Relaxed structures: Ti5Ni3

In Ti5Ni3, a fraction x of the Ni atoms was replaced by Cu. Every composition used one cell of 8 atoms with 3 of these sites, and the atoms and the lattice relaxed.

Ti5Ni3 (Im-3m), relaxed in r2SCAN (our DFT code):
{"group": "Im-3m", "cell": {"a": 6.074}, "sites": [["Ni", "6b", 0, 0, 0.5], ["Ti", "2a", 0, 0, 0], ["Ti", "8c", 0.25, 0.25, 0.25]]}

Ti5Ni3 (Im-3m), relaxed in PBEsol (our DFT code):
{"group": "Im-3m", "cell": {"a": 6.028}, "sites": [["Ni", "6b", 0, 0, 0.5], ["Ti", "2a", 0, 0, 0], ["Ti", "8c", 0.25, 0.25, 0.25]]}

Ti5Ni3 (Im-3m), relaxed in LDA (Quantum ESPRESSO):
{"group": "Im-3m", "cell": {"a": 5.955}, "sites": [["Ni", "6b", 0, 0, 0.5], ["Ti", "2a", 0, 0, 0], ["Ti", "8c", 0.25, 0.25, 0.25]]}

Ti5Ni3 (Im-3m), relaxed in mBEEF (VASP):
{"group": "Im-3m", "cell": {"a": 6.066}, "sites": [["Ni", "6b", 0, 0, 0.5], ["Ti", "2a", 0, 0, 0], ["Ti", "8c", 0.25, 0.25, 0.25]]}

Ti5Ni3 (Im-3m), relaxed in r2SCAN+rVV10 (our DFT code):
{"group": "Im-3m", "cell": {"a": 6.055}, "sites": [["Ni", "6b", 0, 0, 0.5], ["Ti", "2a", 0, 0, 0], ["Ti", "8c", 0.25, 0.25, 0.25]]}

Ti5Ni3 (Im-3m), relaxed in HSE06 (our DFT code):
{"group": "Im-3m", "cell": {"a": 6.066}, "sites": [["Ni", "6b", 0, 0, 0.5], ["Ti", "2a", 0, 0, 0], ["Ti", "8c", 0.25, 0.25, 0.25]]}

Ti5CuNi2 (I4/mmm), relaxed in PBEsol (our DFT code):
{"group": "I4/mmm", "cell": {"a": 6.048, "c": 6.097}, "sites": [["Cu", "2b", 0, 0, 0.5], ["Ni", "4c", 0, 0.5, 0], ["Ti", "2a", 0, 0, 0], ["Ti", "8f", 0.25, 0.25, 0.25]]}

Ti5CuNi2 (I4/mmm), relaxed in LDA (Quantum ESPRESSO):
{"group": "I4/mmm", "cell": {"a": 5.98, "c": 6.012}, "sites": [["Cu", "2b", 0, 0, 0.5], ["Ni", "4c", 0, 0.5, 0], ["Ti", "2a", 0, 0, 0], ["Ti", "8f", 0.25, 0.25, 0.25]]}

Ti5CuNi2 (I4/mmm), relaxed in mBEEF (VASP):
{"group": "I4/mmm", "cell": {"a": 6.078, "c": 6.148}, "sites": [["Cu", "2b", 0, 0, 0.5], ["Ni", "4c", 0, 0.5, 0], ["Ti", "2a", 0, 0, 0], ["Ti", "8f", 0.25, 0.25, 0.25]]}

Ti5CuNi2 (I4/mmm), relaxed in r2SCAN+rVV10 (our DFT code):
{"group": "I4/mmm", "cell": {"a": 6.069, "c": 6.141}, "sites": [["Cu", "2b", 0, 0, 0.5], ["Ni", "4c", 0, 0.5, 0], ["Ti", "2a", 0, 0, 0], ["Ti", "8f", 0.25, 0.25, 0.25]]}

Ti5CuNi2 (I4/mmm), relaxed in HSE06 (our DFT code):
{"group": "I4/mmm", "cell": {"a": 5.975, "c": 6.445}, "sites": [["Cu", "2b", 0, 0, 0.5], ["Ni", "4c", 0, 0.5, 0], ["Ti", "2a", 0, 0, 0], ["Ti", "8f", 0.25, 0.25, 0.25]]}

Ti5Cu2Ni (I4/mmm), relaxed in PBEsol (our DFT code):
{"group": "I4/mmm", "cell": {"a": 6.122, "c": 6.053}, "sites": [["Cu", "4c", 0, 0.5, 0], ["Ni", "2b", 0, 0, 0.5], ["Ti", "2a", 0, 0, 0], ["Ti", "8f", 0.25, 0.25, 0.25]]}

Ti5Cu2Ni (I4/mmm), relaxed in mBEEF (VASP):
{"group": "I4/mmm", "cell": {"a": 6.177, "c": 6.054}, "sites": [["Cu", "4c", 0, 0.5, 0], ["Ni", "2b", 0, 0, 0.5], ["Ti", "2a", 0, 0, 0], ["Ti", "8f", 0.25, 0.25, 0.25]]}

Ti5Cu2Ni (I4/mmm), relaxed in r2SCAN+rVV10 (our DFT code):
{"group": "I4/mmm", "cell": {"a": 6.164, "c": 6.057}, "sites": [["Cu", "4c", 0, 0.5, 0], ["Ni", "2b", 0, 0, 0.5], ["Ti", "2a", 0, 0, 0], ["Ti", "8f", 0.25, 0.25, 0.25]]}

Ti5Cu2Ni (I4/mmm), relaxed in HSE06 (our DFT code):
{"group": "I4/mmm", "cell": {"a": 6.302, "c": 5.905}, "sites": [["Cu", "4c", 0, 0.5, 0], ["Ni", "2b", 0, 0, 0.5], ["Ti", "2a", 0, 0, 0], ["Ti", "8f", 0.25, 0.25, 0.25]]}

Ti5Cu3 (Im-3m), unstable to distortion according to a learned potential, relaxed in r2SCAN (our DFT code):
{"group": "Im-3m", "cell": {"a": 6.182}, "sites": [["Cu", "6b", 0, 0, 0.5], ["Ti", "2a", 0, 0, 0], ["Ti", "8c", 0.25, 0.25, 0.25]]}

Ti5Cu3 (Im-3m), unstable to distortion according to a learned potential, relaxed in PBEsol (our DFT code):
{"group": "Im-3m", "cell": {"a": 6.132}, "sites": [["Cu", "6b", 0, 0, 0.5], ["Ti", "2a", 0, 0, 0], ["Ti", "8c", 0.25, 0.25, 0.25]]}

Ti5Cu3 (Im-3m), unstable to distortion according to a learned potential, relaxed in LDA (Quantum ESPRESSO):
{"group": "Im-3m", "cell": {"a": 6.055}, "sites": [["Cu", "6b", 0, 0, 0.5], ["Ti", "2a", 0, 0, 0], ["Ti", "8c", 0.25, 0.25, 0.25]]}

Ti5Cu3 (Im-3m), unstable to distortion according to a learned potential, relaxed in mBEEF (VASP):
{"group": "Im-3m", "cell": {"a": 6.172}, "sites": [["Cu", "6b", 0, 0, 0.5], ["Ti", "2a", 0, 0, 0], ["Ti", "8c", 0.25, 0.25, 0.25]]}

Ti5Cu3 (Im-3m), unstable to distortion according to a learned potential, relaxed in r2SCAN+rVV10 (our DFT code):
{"group": "Im-3m", "cell": {"a": 6.162}, "sites": [["Cu", "6b", 0, 0, 0.5], ["Ti", "2a", 0, 0, 0], ["Ti", "8c", 0.25, 0.25, 0.25]]}

Ti5Cu3 (Im-3m), unstable to distortion according to a learned potential, relaxed in HSE06 (our DFT code):
{"group": "Im-3m", "cell": {"a": 6.204}, "sites": [["Cu", "6b", 0, 0, 0.5], ["Ti", "2a", 0, 0, 0], ["Ti", "8c", 0.25, 0.25, 0.25]]}
